Relaxed point defects in Ca3Ta2O8 (I41/a)

Each is one defect in a periodic cell, named by the atoms that it adds and removes. Nearby atoms may have rearranged, and its site needn't be the most stable one. Unless it was free, the lattice is the bulk crystal's, which may come from another functional.

One interstitial Be atom (BeCa12O32Ta8, charge -2), loosely relaxed in r2SCAN:
53
Lattice="5.8342 -5.8342 5.0184 5.8342 5.8342 5.0184 -5.8342 -5.8342 5.0184" pbc="T T T"
O -2.012 -2.112 2.022
O 0.5 -0.979 2.554
Ca 0.018 -2.981 3.731
Ca 1.509 0.605 3.906
O -2.114 -2.457 4.939
O 5.354 -4.734 4.994
O 2.261 -3.413 5.015
O 5.353 1.03 4.959
O -3.314 -5.015 5.158
O 3.366 -0.773 5.199
O 0.681 -1.328 5.522
O -0.572 -4.533 5.576
Ca 1.54 -5.298 6.042
Ta 5.066 -6.435 6.168
Ta -2.186 -3.859 6.23
Ca 5.738 -2.977 6.236
Ta 2.255 -2.011 6.285
Ta 6.748 0.421 6.403
Ca 3.457 1.312 6.523
Ca -3.426 -7.46 6.569
O 7.475 2.111 7.111
O 3.633 -5.311 7.297
O 7.563 -3.42 7.352
O 4.013 -2.459 7.425
O 0.444 -6.537 7.492
O -1.771 -2.479 7.584
O 2.272 -0.388 7.648
O 5.287 0.849 7.624
O -2.195 -5.408 7.709
O 1.687 -3.321 7.688
O 1.601 -9.353 8.05
O -1.58 -8.127 8.071
Ta 7.879 -1.775 8.383
Ca 9.363 1.411 8.501
Ca 2.321 -7.246 8.588
Ta 3.525 -3.954 8.749
Ta 1.009 0.652 8.723
Ta -0.94 -6.473 8.785
Ca -0.098 -2.896 8.965
Ca 4.422 -0.662 8.985
O 5.22 -4.544 9.432
O 6.468 -1.37 9.63
O 2.449 -5.14 9.828
O 9.014 -0.69 9.837
O 0.736 -1.059 9.871
O 8.276 -3.251 9.981
O 0.482 -7.065 10.104
O 3.695 -2.517 10.075
Be 9.171 -2.13 10.585
Ca 4.458 -6.363 10.918
Ca 5.824 -2.913 11.299
O 2.622 -6.131 12.253
O 5.459 -5.102 12.415

One interstitial Be atom (BeCa12O32Ta8, charge -1, atomic moments summing to 0.8 μB), loosely relaxed in r2SCAN:
53
Lattice="5.8342 -5.8342 5.0184 5.8342 5.8342 5.0184 -5.8342 -5.8342 5.0184" pbc="T T T"
O 0.414 -0.773 2.581
Ca 0.052 -2.945 3.734
Ca 1.419 0.514 4.075
Be -3.083 -3.716 4.365
O 2.184 -3.346 4.937
O -2.301 -2.578 4.994
O 5.344 1.167 4.96
O -3.235 -5.079 5.132
O 5.255 -4.767 5.145
O 3.417 -0.718 5.174
O -0.64 -4.543 5.412
O 0.666 -1.309 5.574
Ca 1.449 -5.204 6.013
Ca 5.973 -2.933 6.113
Ta 2.347 -1.916 6.239
Ta 4.858 -6.509 6.297
Ta 6.791 0.608 6.26
Ca -3.492 -7.324 6.531
Ca 3.511 1.384 6.466
Ta -2.006 -4.063 6.676
O 7.46 2.242 6.978
O 4.228 3.513 6.967
O 4.192 -2.513 7.343
O 8.047 -0.488 7.289
O 0.558 -6.672 7.394
O 3.619 -5.439 7.352
O 7.678 -3.383 7.439
O 1.87 -3.366 7.585
O 5.407 0.705 7.555
O -2.585 -5.606 7.724
O -1.668 -2.42 7.681
O 2.299 -0.474 7.681
O -1.579 -8.01 7.945
O 1.872 -9.464 8.14
Ca 2.388 -7.111 8.518
Ca 9.33 1.562 8.476
Ta -0.892 -6.283 8.626
Ta 3.615 -3.835 8.741
Ca 0.134 -2.97 8.798
Ta 8.081 -1.984 8.803
Ta 0.83 0.465 8.793
Ca 4.355 -0.567 9.002
O 5.175 -4.555 9.499
O 6.465 -1.322 9.451
O 2.447 -5.033 9.798
O 9.192 -0.774 9.841
O 3.646 -2.439 10.022
O 0.502 -1.17 9.99
O 0.522 -6.908 10.056
O 7.994 -3.391 10.092
Ca 4.371 -6.47 11.08
Ca 5.845 -2.876 11.304
O 5.386 -4.969 12.452

One interstitial Be atom (BeCa12O32Ta8, charge +1, atomic moments summing to 0.7 μB), loosely relaxed in r2SCAN:
53
Lattice="5.8342 -5.8342 5.0184 5.8342 5.8342 5.0184 -5.8342 -5.8342 5.0184" pbc="T T T"
O 0.453 -0.749 2.528
Ca 0.061 -2.946 3.715
Ca 1.447 0.528 4.049
Be -3.128 -3.653 4.37
O 2.187 -3.375 4.898
O 5.338 1.108 4.921
O -2.315 -2.554 4.985
O -3.27 -5.018 5.118
O 5.377 -4.707 5.104
O 3.402 -0.757 5.207
O -0.628 -4.527 5.485
O 0.651 -1.332 5.532
Ca 1.484 -5.245 5.964
Ta 2.292 -1.991 6.209
Ta 4.869 -6.504 6.288
Ca 5.928 -2.926 6.256
Ta 6.798 0.615 6.27
Ca 3.537 1.373 6.428
Ca -3.462 -7.312 6.548
Ta -2.039 -3.968 6.63
O 7.452 2.249 6.948
O 4.222 3.536 6.96
O 3.658 -5.41 7.324
O 8.05 -0.48 7.288
O 0.489 -6.605 7.412
O 4.119 -2.466 7.387
O 7.711 -3.377 7.454
O 1.836 -3.413 7.556
O 5.395 0.717 7.551
O -2.424 -5.566 7.728
O -1.639 -2.387 7.689
O 2.167 -0.505 7.704
O -1.553 -8.107 8.039
O 1.717 -9.414 8.236
Ca 2.369 -7.058 8.499
Ca 9.342 1.451 8.482
Ta -0.899 -6.458 8.731
Ta 3.602 -3.825 8.756
Ca 0.145 -2.997 8.822
Ta 8.107 -1.966 8.815
Ta 0.875 0.491 8.777
Ca 4.363 -0.568 9.012
O 5.184 -4.537 9.473
O 6.483 -1.306 9.453
O 2.433 -5.049 9.786
O 9.214 -0.715 9.825
O 0.504 -1.14 9.906
O 0.505 -6.98 10.081
O 8.001 -3.368 10.108
O 3.664 -2.444 10.057
Ca 4.36 -6.452 11.016
Ca 5.842 -2.881 11.265
O 5.431 -5.09 12.451

One interstitial Ag atom (AgCa12O32Ta8, charge +1), loosely relaxed in r2SCAN:
53
Lattice="5.8342 -5.8342 5.0184 5.8342 5.8342 5.0184 -5.8342 -5.8342 5.0184" pbc="T T T"
O -1.683 -2.266 1.95
O 0.489 -0.792 2.465
Ag 2.233 -1.989 3.546
Ca -0.327 -2.982 3.726
Ca 1.48 0.717 3.824
O -2.243 -2.464 4.937
O 5.381 1.189 4.921
O 5.402 -4.746 5.077
O -3.409 -5.078 5.207
O 2.559 -3.46 5.201
O 3.431 -0.718 5.307
O -0.665 -4.481 5.57
O 0.654 -1.551 5.711
Ca 1.487 -5.263 5.972
Ca 5.738 -2.874 6.092
Ta 4.843 -6.51 6.232
Ta -2.309 -3.85 6.257
Ta 6.814 0.698 6.269
Ta 2.342 -1.986 6.427
Ca 3.475 1.405 6.463
O 7.485 2.345 6.897
O 3.708 -5.372 7.324
O 7.505 -3.323 7.363
O 8.034 -0.375 7.354
O 0.463 -6.472 7.48
O 4.159 -2.434 7.516
O -1.863 -2.41 7.571
O 5.396 0.798 7.567
O -2.156 -5.324 7.746
O 1.86 -3.374 7.767
O 2.267 -0.438 7.793
O 1.604 -9.358 8.058
O -1.34 -8.187 8.335
Ca 2.344 -7.2 8.504
Ca -0.078 -2.964 8.625
Ca 9.423 1.279 8.557
Ta 8.065 -1.948 8.742
Ta 0.95 0.69 8.721
Ta -0.877 -6.41 8.81
Ta 3.659 -3.88 8.828
Ca 4.431 -0.571 9.015
O 5.247 -4.615 9.515
O 6.504 -1.248 9.519
O 0.35 -1.194 9.802
O 9.193 -0.736 9.824
O 2.536 -5.095 9.863
O 8.035 -3.357 10.02
O 0.559 -6.881 10.146
O 3.812 -2.485 10.138
Ca 4.373 -6.42 10.996
Ca 2.158 -1.388 11.035
Ca 5.867 -2.912 11.305
O 5.422 -5.121 12.429

One interstitial Ag atom (AgCa12O32Ta8, charge +3), loosely relaxed in r2SCAN:
53
Lattice="5.8342 -5.8342 5.0184 5.8342 5.8342 5.0184 -5.8342 -5.8342 5.0184" pbc="T T T"
O 0.452 -0.736 2.469
Ca 0.015 -2.914 3.002
Ca 1.433 0.508 4.046
O 5.385 1.029 4.835
O 5.326 -4.593 5.067
O 1.973 -3.275 5.079
O -1.936 -2.56 5.074
O -3.448 -5.005 5.256
O 3.493 -0.832 5.258
Ag 0.018 -2.918 5.58
O -0.677 -4.737 5.762
O 0.716 -1.099 5.753
Ca 1.598 -5.382 6.051
Ta 4.895 -6.357 6.174
Ta 6.808 0.524 6.173
Ca 5.854 -2.912 6.308
Ca -3.435 -7.24 6.46
Ta -2.455 -3.982 6.511
Ta 2.491 -1.851 6.51
Ca 3.466 1.406 6.461
O 7.505 2.212 6.745
O 4.205 3.617 6.726
O 3.71 -5.28 7.269
O 7.987 -0.566 7.261
O 0.539 -6.651 7.48
O 7.585 -3.434 7.471
O 4.119 -2.402 7.471
O 5.415 0.74 7.486
O 1.807 -3.323 7.714
O -1.771 -2.504 7.706
O -2.246 -5.461 7.757
O 2.279 -0.369 7.75
O -1.638 -8.105 8.038
Ca 2.454 -7.351 8.542
Ca 9.248 1.523 8.539
Ta -0.854 -6.556 8.745
Ta 0.891 0.725 8.748
Ta 3.58 -3.886 8.841
Ta 8.122 -1.945 8.839
Ca 0.014 -2.914 8.92
Ca 4.432 -0.504 9.065
O 5.185 -4.565 9.516
O 6.516 -1.266 9.512
O 2.522 -5.216 9.787
O 9.181 -0.611 9.781
O 0.489 -1.027 9.854
O 0.546 -7.072 10.079
O 8.006 -3.39 10.052
O 3.701 -2.441 10.055
Ca 4.275 -6.285 11.068
Ca 5.851 -2.916 11.268
O 5.331 -5.018 12.502
O 7.506 -3.558 13.06

One interstitial Ag atom (AgCa12O32Ta8, charge -1), loosely relaxed in r2SCAN:
53
Lattice="5.8342 -5.8342 5.0184 5.8342 5.8342 5.0184 -5.8342 -5.8342 5.0184" pbc="T T T"
O 0.553 -0.996 2.668
Ca -0.046 -3.004 3.631
Ca 1.446 0.204 4.315
O -2.085 -2.492 4.846
O 5.339 1.133 4.863
O 5.299 -4.768 4.977
O -3.27 -5.112 5.141
O 2.562 -3.454 5.133
O 3.389 -0.815 5.256
O -0.559 -4.567 5.49
Ca 4.967 -2.731 5.538
O 0.622 -1.531 5.592
Ca 1.546 -5.359 5.926
Ta -2.176 -3.845 6.163
Ta 6.847 0.568 6.211
Ta 4.955 -6.392 6.392
Ta 2.22 -2.075 6.425
Ca -3.437 -7.298 6.464
Ca 3.515 1.444 6.492
O 7.483 2.225 6.907
O 4.293 3.545 6.932
O 7.78 -3.048 7.065
O 3.367 -5.597 7.333
O 8.1 -0.403 7.343
O 0.414 -6.508 7.423
Ag 6.091 -4.146 7.442
O 3.997 -2.399 7.481
O 5.409 0.67 7.499
O -1.614 -2.528 7.578
O -2.283 -5.412 7.663
O 1.728 -3.415 7.731
O 2.182 -0.44 7.69
O -1.477 -8.134 8.214
Ca 9.312 1.347 8.393
Ca 2.293 -7.268 8.546
Ta -0.953 -6.34 8.693
Ta 3.737 -3.997 8.737
Ta 8.176 -2.013 8.726
Ta 0.971 0.646 8.776
Ca 0.011 -2.821 8.955
Ca 4.415 -0.632 9.003
O 6.576 -1.354 9.495
O 2.502 -5.194 9.823
O 5.145 -4.741 9.838
O 9.312 -0.837 9.773
O 8.074 -3.534 9.877
O 0.595 -1.068 10.049
O 0.492 -6.95 10.093
O 3.788 -2.539 10.071
Ca 4.34 -6.491 11.051
Ca 5.829 -2.985 11.283
O 5.432 -5.217 12.486
O 7.42 -3.555 13.053

One interstitial Ag atom (AgCa12O32Ta8, atomic moments summing to 0.7 μB), loosely relaxed in r2SCAN:
53
Lattice="5.8342 -5.8342 5.0184 5.8342 5.8342 5.0184 -5.8342 -5.8342 5.0184" pbc="T T T"
O 0.393 -0.559 2.365
Ag 2.399 -2.052 3.554
Ca -0.264 -2.946 3.672
Ca 1.519 0.665 3.793
O -2.205 -2.442 4.909
O 5.363 1.161 4.926
O 5.386 -4.741 5.046
O -3.414 -5.072 5.212
O 2.614 -3.497 5.268
O 3.527 -0.742 5.417
O -0.665 -4.476 5.514
O 0.659 -1.571 5.785
Ca 1.461 -5.289 5.943
Ca 5.686 -2.866 6.062
Ta 4.786 -6.479 6.2
Ta -2.3 -3.832 6.232
Ta 6.782 0.678 6.269
Ta 2.352 -2.002 6.457
Ca 3.469 1.404 6.488
O 7.351 2.379 6.792
O 4.174 3.561 6.944
O 3.608 -5.386 7.326
O 7.497 -3.306 7.317
O 8.029 -0.346 7.375
O 0.447 -6.462 7.473
O -1.877 -2.37 7.549
O 4.177 -2.455 7.566
O 5.384 0.771 7.59
O -2.06 -5.205 7.758
O 1.86 -3.342 7.836
O 2.285 -0.436 7.816
O -1.163 -8.272 8.438
Ca 2.337 -7.192 8.501
Ca -0.12 -2.998 8.626
Ca 9.444 1.26 8.566
Ta 8.035 -1.959 8.716
Ta 0.955 0.683 8.717
Ta -0.893 -6.424 8.816
Ta 3.658 -3.891 8.862
Ca 4.401 -0.576 9.052
O 5.264 -4.621 9.516
O 6.467 -1.294 9.517
O 0.293 -1.189 9.748
O 9.111 -0.7 9.799
O 2.56 -5.129 9.892
O 8.065 -3.374 9.987
O 0.582 -6.884 10.136
O 3.789 -2.505 10.193
Ca 4.381 -6.42 10.993
Ca 2.077 -1.39 11.053
Ca 5.875 -2.926 11.312
O 5.436 -5.112 12.412
O 7.477 -3.545 13.05

One interstitial Ag atom (AgCa12O32Ta8, charge +2, atomic moments summing to 0.9 μB), relaxed in r2SCAN:
53
Lattice="5.8342 -5.8342 5.0184 5.8342 5.8342 5.0184 -5.8342 -5.8342 5.0184" pbc="T T T"
O 0.512 -0.73 2.504
Ca 0.505 -2.752 3.632
Ag -1.935 -3.759 3.791
Ca 1.409 0.549 4.066
O 2.269 -3.388 4.942
O 5.409 1.15 4.881
O 5.326 -4.775 5.071
O 3.393 -0.756 5.227
O -3.499 -5.072 5.349
O -0.756 -4.306 5.606
O 0.681 -1.361 5.559
Ca 1.42 -5.239 5.958
Ca 5.918 -2.998 6.143
Ta 6.819 0.669 6.246
Ca 3.575 1.366 6.202
Ta 4.898 -6.516 6.259
Ta 2.312 -2.014 6.273
Ca -3.432 -7.226 6.413
Ta -2.435 -3.908 6.547
O 7.552 2.267 6.903
O 4.261 3.51 6.96
O 3.662 -5.451 7.334
O 7.951 -0.469 7.343
O 0.407 -6.508 7.449
O 4.143 -2.55 7.363
O 7.518 -3.411 7.549
O 1.821 -3.438 7.583
O 5.354 0.854 7.576
O -1.84 -2.449 7.73
O -2.243 -5.406 7.802
O 2.219 -0.536 7.761
O 1.68 -9.432 8.143
O -1.564 -8.158 8.092
Ca 2.271 -7.134 8.492
Ca 9.381 1.357 8.519
Ca 0.052 -2.93 8.71
Ta -0.932 -6.546 8.792
Ta 3.591 -3.925 8.752
Ca 4.396 -0.782 8.808
Ta 0.947 0.571 8.773
Ta 8.038 -1.934 8.861
O 5.148 -4.63 9.527
O 6.45 -1.218 9.553
O 2.439 -5.127 9.819
O 0.484 -1.182 9.905
O 9.178 -0.748 9.869
O 3.678 -2.503 10.019
O 0.449 -6.968 10.125
O 7.901 -3.347 10.13
O 3.192 -8.245 10.227
Ca 4.374 -6.431 11.016
Ca 5.816 -2.935 11.292
O 5.437 -5.132 12.463

One interstitial Al atom (AlCa12O32Ta8, charge +3), loosely relaxed in r2SCAN:
53
Lattice="5.8342 -5.8342 5.0184 5.8342 5.8342 5.0184 -5.8342 -5.8342 5.0184" pbc="T T T"
O 0.392 -0.797 2.647
Ca 0.058 -2.983 3.791
Ca 1.509 0.655 3.942
O 5.367 1.629 4.807
O 2.296 -3.408 4.905
Al 4.13 2.943 4.873
O -2.314 -2.405 5.121
O -3.374 -5.117 5.23
O 5.322 -4.762 5.22
O 3.357 -0.611 5.204
O -0.655 -4.452 5.625
O 0.655 -1.541 5.78
Ca 1.508 -5.257 6.049
Ca 5.829 -2.8 6.046
Ta 2.456 -2.035 6.165
Ta 6.658 0.862 6.154
Ta 4.914 -6.426 6.348
Ta -2.309 -3.893 6.292
Ca -3.566 -7.29 6.47
O 4.329 3.405 6.647
Ca 3.214 1.278 6.803
O 7.444 2.3 7.052
O 7.922 -0.401 7.273
O 0.395 -6.569 7.422
O 3.576 -5.554 7.407
O 7.478 -3.311 7.377
O 4.143 -2.425 7.378
O 1.938 -3.488 7.545
O 5.313 0.752 7.495
O -2.341 -5.469 7.668
O 2.122 -0.548 7.819
O -1.853 -2.728 7.992
Ca 0.265 -2.286 8.025
O 1.495 -9.417 8.148
O -1.555 -8.164 8.139
Ca 9.278 1.358 8.403
Ca 2.22 -7.19 8.628
Ta 7.897 -1.818 8.569
Ta -1.027 -6.476 8.661
Ta 3.571 -3.825 8.779
Ta 0.896 0.601 8.866
Ca 4.356 -0.567 9.054
O 5.213 -4.516 9.467
O 6.423 -1.338 9.573
O 9.255 -0.943 9.746
O 2.485 -5.039 9.866
O 8.24 -3.39 10.027
O 0.403 -1.239 9.95
O 0.348 -6.706 10.083
O 3.659 -2.458 10.079
Ca 4.421 -6.266 10.799
Ca 5.816 -2.882 11.302
O 5.358 -5.359 12.584

One interstitial Al atom (AlCa12O32Ta8, charge +1), loosely relaxed in r2SCAN:
53
Lattice="5.8342 -5.8342 5.0184 5.8342 5.8342 5.0184 -5.8342 -5.8342 5.0184" pbc="T T T"
Al 0.942 0.925 1.331
O -1.491 -2.377 2.213
O 0.543 -0.492 2.267
Ca -0.006 -2.966 3.882
Ca 1.474 0.37 4.171
O 2.085 -3.375 4.931
O 5.441 1.078 4.896
O -2.184 -2.54 5.019
O 5.631 -4.404 5.14
O 3.371 -0.813 5.202
O -3.436 -5.213 5.313
O -0.685 -4.64 5.455
O 0.615 -1.335 5.595
Ta 4.585 -6.77 6.049
Ca 1.433 -5.276 6.051
Ta 6.859 0.61 6.225
Ta -2.2 -3.919 6.308
Ta 2.275 -2.048 6.264
Ca 3.607 1.412 6.456
Ca -3.374 -7.476 6.597
Ca 6.038 -2.069 7.053
O 7.355 2.222 7.053
O 3.519 -5.585 7.303
O 7.555 -3.666 7.308
O 3.997 -2.625 7.312
O 8.05 -0.573 7.258
O 0.458 -6.682 7.447
O 5.398 0.294 7.428
O 1.718 -3.462 7.588
O -1.797 -2.537 7.648
O -2.08 -5.398 7.741
O 2.199 -0.509 7.735
O -1.653 -8.123 7.985
Ca 2.327 -7.362 8.548
Ca 9.29 1.512 8.525
Ta 0.905 0.662 8.573
Ta 3.562 -4.007 8.667
Ta -0.894 -6.584 8.783
Ca 0.022 -2.948 8.815
Ta 8.406 -2.022 8.992
Ca 4.296 -0.598 9.13
O 5.189 -4.608 9.38
O 6.54 -1.48 9.417
O 2.491 -5.188 9.824
O 0.276 -1.021 9.791
O 8.98 -0.327 9.82
O 3.585 -2.572 9.977
O 0.504 -7.076 10.084
O 7.978 -3.547 10.066
Ca 4.287 -6.415 10.985
Ca 5.855 -2.944 11.147
O 5.303 -5.075 12.423
O 7.528 -3.632 12.936

One interstitial Al atom (AlCa12O32Ta8, charge -1), loosely relaxed in r2SCAN:
53
Lattice="5.8342 -5.8342 5.0184 5.8342 5.8342 5.0184 -5.8342 -5.8342 5.0184" pbc="T T T"
Al 0.905 0.555 1.169
O -1.513 -2.426 2.325
O 0.647 -0.709 2.359
Ca 0.019 -2.948 3.847
Ca 1.478 0.372 4.117
O 2.122 -3.319 4.933
O 5.451 1.145 4.885
O 5.858 -4.181 5.097
O -2.351 -2.52 5.106
O -3.352 -5.372 5.246
O 3.378 -0.776 5.22
O -0.705 -4.578 5.488
O 0.577 -1.342 5.643
Ca 1.441 -5.292 5.961
Ta 4.369 -6.818 6.096
Ta 2.267 -2.005 6.285
Ta 6.844 0.603 6.268
Ta -2.281 -3.94 6.353
Ca 3.576 1.461 6.456
Ca -3.235 -7.475 6.642
Ca 6.162 -2.353 6.899
O 7.442 2.233 7.039
O 7.502 -4.011 7.199
O 3.429 -5.522 7.312
O 4.038 -2.56 7.335
O 7.973 -0.602 7.27
O 0.485 -6.508 7.515
O 5.383 0.479 7.484
O 1.715 -3.365 7.636
O -1.904 -2.595 7.746
O 2.213 -0.427 7.699
O -2.107 -5.446 7.76
O -1.513 -8.094 7.996
Ca 9.285 1.628 8.434
Ca 2.335 -7.316 8.518
Ta 0.924 0.77 8.547
Ta 3.567 -3.996 8.671
Ta -0.863 -6.505 8.814
Ca -0.001 -2.805 8.866
Ca 4.342 -0.587 9.103
Ta 8.416 -1.921 9.238
O 5.197 -4.617 9.343
O 6.531 -1.346 9.56
O 9.159 -0.09 9.666
O 2.521 -5.157 9.871
O 0.251 -0.838 9.886
O 7.937 -3.585 10.023
O 3.656 -2.565 9.998
O 0.518 -7.001 10.136
Ca 4.236 -6.454 11.059
Ca 5.908 -2.901 11.135
O 5.311 -5.03 12.394
O 7.526 -3.546 12.858

One interstitial Al atom (AlCa12O32Ta8, charge -3), loosely relaxed in r2SCAN:
53
Lattice="5.8342 -5.8342 5.0184 5.8342 5.8342 5.0184 -5.8342 -5.8342 5.0184" pbc="T T T"
O -1.66 -2.207 2.187
O 0.542 -0.886 2.6
O 3.224 0.25 2.828
Ca 0.132 -2.941 3.614
Al -2.763 -3.895 4.122
Ca 1.342 0.556 4.082
O 2.16 -3.405 4.833
O 5.506 1.275 4.85
O 5.237 -4.756 5.089
O -2.33 -2.503 5.137
O -0.851 -4.55 5.308
O 3.381 -0.615 5.284
O -3.403 -5.1 5.414
O 0.652 -1.381 5.465
Ca 1.328 -5.245 5.946
Ca 6.122 -2.998 6.034
Ta 2.319 -2.002 6.159
Ta 6.954 0.619 6.173
Ca 3.791 1.588 6.279
Ca -3.399 -7.303 6.442
Ta 4.899 -6.274 6.471
Ta -2.063 -4.043 6.756
O 7.572 2.27 6.895
O 4.192 -2.494 7.173
O 3.265 -5.568 7.303
O 8.151 -0.459 7.315
O 0.484 -6.679 7.381
O 1.903 -3.493 7.429
O 7.706 -3.338 7.544
O 5.567 0.687 7.459
O -1.628 -2.442 7.801
O 1.882 -0.892 7.8
O -1.621 -7.999 7.955
Ta 3.803 -3.995 8.482
Ca 9.397 1.508 8.466
Ca 2.285 -7.112 8.585
Ta -0.911 -6.264 8.635
Ca 0.342 -2.836 8.734
Ca 4.333 -0.66 8.709
O 1.308 -9.224 8.809
Ta 0.91 0.462 8.83
Ta 8.12 -1.917 8.877
O 6.457 -1.252 9.43
O 5.155 -4.614 9.716
O 2.583 -5.143 9.783
O 3.707 -2.468 9.838
O 9.193 -0.726 9.898
O 0.458 -1.097 10.03
O 0.452 -6.851 10.1
O 7.936 -3.323 10.193
Ca 4.396 -6.442 11.028
Ca 5.7 -2.847 11.216
O 5.488 -5.084 12.467

One interstitial Al atom (AlCa12O32Ta8, charge -2, atomic moments summing to 0.6 μB), loosely relaxed in r2SCAN:
53
Lattice="5.8342 -5.8342 5.0184 5.8342 5.8342 5.0184 -5.8342 -5.8342 5.0184" pbc="T T T"
Al 0.78 0.563 1.202
O -1.513 -2.432 2.371
O 0.724 -0.791 2.391
Ca 0.065 -2.896 3.838
Ca 1.499 0.357 4.107
O 5.46 1.159 4.858
O 2.132 -3.321 4.952
O -2.389 -2.51 5.142
O 3.386 -0.776 5.217
O -3.364 -5.383 5.283
O -0.726 -4.558 5.468
O 0.596 -1.339 5.669
Ca 1.409 -5.289 5.988
Ta 4.359 -6.785 6.155
Ta 6.854 0.624 6.236
Ta 2.285 -2.003 6.309
Ta -2.32 -3.949 6.36
Ca 3.586 1.472 6.443
Ca -3.22 -7.455 6.588
Ca 6.194 -2.322 6.909
O 7.414 2.258 7.02
O 7.476 -4.028 7.216
O 4.061 -2.596 7.303
O 8.017 -0.532 7.268
O 3.278 -5.612 7.408
O 5.39 0.435 7.446
O 0.445 -6.583 7.489
O 1.718 -3.346 7.659
O 2.276 -0.439 7.711
O -2.085 -5.438 7.763
O -1.917 -2.608 7.761
O -1.566 -8.103 8.019
Ca 9.238 1.596 8.395
Ca 2.286 -7.401 8.522
Ta 0.933 0.767 8.55
Ta 3.614 -4.035 8.63
Ta -0.882 -6.519 8.815
Ca -0.011 -2.759 8.887
Ca 4.336 -0.568 9.092
Ta 8.423 -1.897 9.233
O 5.188 -4.703 9.423
O 6.53 -1.335 9.557
O 9.138 -0.053 9.728
O 2.526 -5.124 9.887
O 0.231 -0.77 9.867
O 0.192 -9.874 10.023
O 7.95 -3.583 9.985
O 3.708 -2.579 9.961
O 0.523 -6.982 10.127
Ca 4.253 -6.421 11.014
Ca 5.91 -2.929 11.114
O 5.292 -5.042 12.418
O 7.556 -3.592 12.746

One interstitial Al atom (AlCa12O32Ta8, atomic moments summing to 0.6 μB), loosely relaxed in r2SCAN:
53
Lattice="5.8342 -5.8342 5.0184 5.8342 5.8342 5.0184 -5.8342 -5.8342 5.0184" pbc="T T T"
Al 0.932 0.801 1.25
O -1.458 -2.427 2.282
O 0.561 -0.543 2.291
Ca -0.009 -2.95 3.916
Ca 1.48 0.379 4.137
O 2.106 -3.343 4.931
O 5.449 1.124 4.871
O 5.765 -4.242 5.09
O -2.228 -2.522 5.081
O 3.381 -0.792 5.216
O -3.389 -5.285 5.295
O -0.695 -4.613 5.497
O 0.608 -1.331 5.626
Ca 1.454 -5.283 6.014
Ta 4.484 -6.791 6.096
Ta 6.849 0.626 6.231
Ta 2.288 -2.021 6.274
Ta -2.242 -3.915 6.36
Ca 3.597 1.441 6.46
Ca -3.335 -7.447 6.614
O 7.35 2.258 7.036
Ca 6.126 -2.128 7.061
O 7.531 -3.798 7.24
O 3.485 -5.573 7.329
O 4.03 -2.594 7.328
O 8.046 -0.519 7.261
O 5.39 0.308 7.425
O 0.475 -6.619 7.481
O 1.736 -3.438 7.598
O -1.846 -2.561 7.736
O 2.181 -0.508 7.747
O -2.102 -5.423 7.759
O -1.608 -8.098 7.988
Ca 9.243 1.572 8.425
Ca 2.338 -7.362 8.546
Ta 0.893 0.716 8.562
Ta 3.571 -3.99 8.673
Ta -0.876 -6.551 8.8
Ca 0.055 -2.864 8.832
Ca 4.299 -0.571 9.134
Ta 8.432 -1.95 9.153
O 5.195 -4.599 9.373
O 6.563 -1.393 9.507
O 9.119 -0.165 9.731
O 2.503 -5.164 9.84
O 0.228 -0.915 9.818
O 7.97 -3.584 10.037
O 3.604 -2.559 9.989
O 0.512 -7.038 10.117
Ca 4.272 -6.409 11.013
Ca 5.899 -2.916 11.157
O 5.302 -5.015 12.392
O 7.556 -3.612 12.891

One interstitial Al atom (AlCa12O32Ta8, charge +2, atomic moments summing to 0.7 μB), loosely relaxed in r2SCAN:
53
Lattice="5.8342 -5.8342 5.0184 5.8342 5.8342 5.0184 -5.8342 -5.8342 5.0184" pbc="T T T"
O 0.407 -0.693 2.554
Ca 0.084 -2.98 3.813
Ca 1.517 0.644 4.014
Al 4.497 2.965 4.813
O 2.205 -3.501 4.893
O 5.392 1.429 4.861
O 2.626 2.517 4.954
O 5.42 -4.814 5.221
O -2.319 -2.413 5.154
O 3.295 -0.422 5.218
O -3.416 -5.127 5.256
O 0.766 -1.391 5.499
O -0.672 -4.45 5.643
Ca 1.453 -5.28 6.108
Ta 2.599 -2.081 6.073
Ca 5.864 -2.876 6.177
Ta 6.689 0.758 6.225
Ta 4.844 -6.409 6.339
Ta -2.321 -3.895 6.358
Ca -3.553 -7.313 6.551
Ca 3.293 1.329 6.744
O 4.344 3.417 6.653
O 7.426 2.267 7.048
O 7.942 -0.46 7.296
O 7.562 -3.328 7.434
O 4.152 -2.419 7.412
O 0.344 -6.611 7.501
O 3.528 -5.571 7.452
O 1.915 -3.448 7.548
O 5.327 0.724 7.559
O -2.324 -5.478 7.69
Ca 0.282 -2.038 7.655
O 2.16 -0.5 7.836
O -1.695 -8.159 8.029
O -1.743 -2.697 7.982
O 1.483 -9.397 8.087
Ca 9.251 1.307 8.42
Ca 2.18 -7.198 8.673
Ta 7.954 -1.842 8.71
Ta -1.093 -6.543 8.773
Ta 3.491 -3.801 8.787
Ta 0.95 0.646 8.819
Ca 4.329 -0.55 9.085
O 5.187 -4.436 9.442
O 6.382 -1.425 9.592
O 0.055 -1.507 9.814
O 9.097 -0.692 9.818
O 2.488 -5.074 9.889
O 0.35 -6.828 10.138
O 3.572 -2.433 10.075
Ca 4.46 -6.228 10.695
Ca 5.697 -2.843 11.335
O 5.368 -5.383 12.559
